Relaxed crystal structures

Lu6TeO12 (R-3), relaxed in HSE06:
{"group": "R-3", "cell": {"a": 9.638, "c": 9.157}, "sites": [["Lu", "18f", 0.0394, 0.2522, 0.6427], ["Te", "3a", 0, 0, 0], ["O", "18f", 0.0303, 0.2224, 0.3996], ["O", "18f", 0.0368, 0.185, 0.8874]]}

Lu3Al(TeO6)(BO3)2 (R3), relaxed in HSE06:
{"group": "R3", "cell": {"a": 4.956, "c": 30.668}, "sites": [["Lu", "3a", 0, 0, 0], ["Lu", "3a", 0, 0, 0.4205], ["Lu", "3a", 0, 0, 0.5796], ["B", "3a", 0, 0, 0.7103], ["B", "3a", 0, 0, 0.2895], ["Al", "3a", 0, 0, 0.1664], ["Te", "3a", 0, 0, 0.8335], ["O", "9b", 0.3902, 0.3363, 0.0435], ["O", "9b", 0.6101, 0.6643, 0.9563], ["O", "9b", 0.6967, 0.6675, 0.1323], ["O", "9b", 0.9714, 0.6688, 0.2011]]}

Lu5AlTeO12 (C2), relaxed in HSE06:
{"group": "C2", "cell": {"a": 12.112, "b": 5.737, "c": 7.066, "beta": 107.1}, "sites": [["Lu", "4c", 0.3044, 0, 0.1672], ["Lu", "4c", 0.2999, -0.017, 0.6386], ["Lu", "2b", 0, -0.0074, 0.5], ["Al", "2a", 0, 0.2542, 0], ["Te", "2a", 0, 0.7645, 0], ["O", "4c", 0.1608, 0.265, 0.0808], ["O", "4c", 0.1621, 0.7409, 0.0831], ["O", "4c", 0.3491, 0.2423, 0.4286], ["O", "4c", 0.3462, 0.7419, 0.4226], ["O", "4c", -0.0002, 0.0056, 0.182], ["O", "4c", -0.0006, 0.5133, 0.183]]}

Lu4HfGe2O12 (C2/m), relaxed in HSE06:
{"group": "C2/m", "cell": {"a": 11.837, "b": 5.695, "c": 6.921, "beta": 107.19}, "sites": [["Lu", "4i", 0.3069, 0, 0.1622], ["Lu", "4i", 0.3039, 0, 0.6431], ["Hf", "2c", 0, 0, 0.5], ["Ge", "4g", 0, 0.2436, 0], ["O", "8j", 0.1625, 0.2598, 0.0864], ["O", "8j", 0.3568, 0.2587, 0.4334], ["O", "4i", -0.0024, 0, 0.1878], ["O", "4i", 0.4994, 0, 0.1832]]}

Lu4SnGe2O12 (C2/m), relaxed in HSE06:
{"group": "C2/m", "cell": {"a": 11.802, "b": 5.697, "c": 6.916, "beta": 107.18}, "sites": [["Lu", "4i", 0.3073, 0, 0.1618], ["Lu", "4i", 0.3051, 0, 0.6435], ["Sn", "2c", 0, 0, 0.5], ["Ge", "4g", 0, 0.2434, 0], ["O", "8j", 0.1632, 0.2605, 0.088], ["O", "8j", 0.3581, 0.261, 0.4349], ["O", "4i", -0.0033, 0, 0.1861], ["O", "4i", 0.499, 0, 0.1825]]}

Lu4ZrGe2O12 (C2/m), relaxed in HSE06:
{"group": "C2/m", "cell": {"a": 11.846, "b": 5.694, "c": 6.938, "beta": 107.21}, "sites": [["Lu", "4i", 0.3067, 0, 0.1619], ["Lu", "4i", 0.304, 0, 0.6434], ["Zr", "2c", 0, 0, 0.5], ["Ge", "4g", 0, 0.2436, 0], ["O", "8j", 0.1625, 0.2599, 0.0862], ["O", "8j", 0.3562, 0.2583, 0.4329], ["O", "4i", -0.0023, 0, 0.1871], ["O", "4i", 0.4994, 0, 0.183]]}

Lu4HfGe2O12 (Pmmn), relaxed in HSE06:
{"group": "Pmmn", "origin": 1, "cell": {"a": 11.308, "b": 5.694, "c": 6.922}, "sites": [["Lu", "4f", 0.307, 0, 0.1332], ["Lu", "4f", 0.3039, 0, 0.6158], ["Hf", "2a", 0, 0, 0.6257], ["Ge", "4e", 0, 0.2436, 0.1291], ["O", "8g", 0.1625, 0.2598, 0.1299], ["O", "8g", 0.3568, 0.2587, 0.3789], ["O", "2a", 0, 0, 0.3162], ["O", "2a", 0, 0, 0.938], ["O", "2b", 0, 0.5, 0.311], ["O", "2b", 0, 0.5, 0.9439]]}

Lu4HfGe2O12 (P-1), relaxed in HSE06:
{"group": "P-1", "cell": {"a": 6.278, "b": 6.457, "c": 5.964, "alpha": 100.94, "beta": 98.96, "gamma": 100.07}, "sites": [["Hf", "1a", 0, 0, 0], ["Ge", "2i", 0.1906, 0.3317, 0.5916], ["Lu", "2i", 0.3003, 0.6038, 0.131], ["Lu", "2i", 0.6245, 0.1436, 0.3048], ["O", "2i", 0.4289, 0.5676, 0.8122], ["O", "2i", 0.4057, 0.1767, 0.5851], ["O", "2i", 0.1949, 0.5426, 0.4365], ["O", "2i", 0.9922, 0.147, 0.3397], ["O", "2i", 0.083, 0.2981, 0.8635], ["O", "2i", 0.3087, 0.939, 0.0641]]}

Lu4HfGe2O12 (Cm), relaxed in HSE06:
{"group": "Cm", "cell": {"a": 11.954, "b": 5.645, "c": 6.972, "beta": 107.23}, "sites": [["Lu", "2a", 0.307, 0, 0.162], ["Lu", "2a", 0.6974, 0, 0.8374], ["Hf", "2a", 0.3043, 0, 0.6424], ["Lu", "2a", 0.6984, 0, 0.3575], ["Lu", "2a", 0.0018, 0, 0.5016], ["Ge", "4b", 0.0025, 0.2424, -0.0023], ["O", "4b", 0.1648, 0.2621, 0.0827], ["O", "4b", 0.8394, 0.2675, 0.9036], ["O", "4b", 0.3489, 0.2409, 0.4393], ["O", "4b", 0.66, 0.2612, 0.5755], ["O", "2a", 0.9953, 0, 0.1775], ["O", "2a", 0.0045, 0, 0.8182], ["O", "2a", 0.5009, 0, 0.1807], ["O", "2a", 0.4995, 0, 0.8087]]}

Lu4SnGe2O12 (Cm), relaxed in HSE06:
{"group": "Cm", "cell": {"a": 11.967, "b": 5.649, "c": 6.955, "beta": 107.12}, "sites": [["Lu", "2a", 0.307, 0, 0.162], ["Lu", "2a", 0.6981, 0, 0.8358], ["Sn", "2a", 0.3084, 0, 0.6434], ["Lu", "2a", 0.6986, 0, 0.3577], ["Lu", "2a", 0.0041, 0, 0.5027], ["Ge", "4b", 0.0033, 0.2426, -0.0034], ["O", "4b", 0.1656, 0.2618, 0.0829], ["O", "4b", 0.8402, 0.2691, 0.9005], ["O", "4b", 0.3504, 0.2404, 0.4409], ["O", "4b", 0.6601, 0.2598, 0.5746], ["O", "2a", 0.9935, 0, 0.1753], ["O", "2a", 0.006, 0, 0.8183], ["O", "2a", 0.5013, 0, 0.1797], ["O", "2a", 0.5019, 0, 0.8079]]}
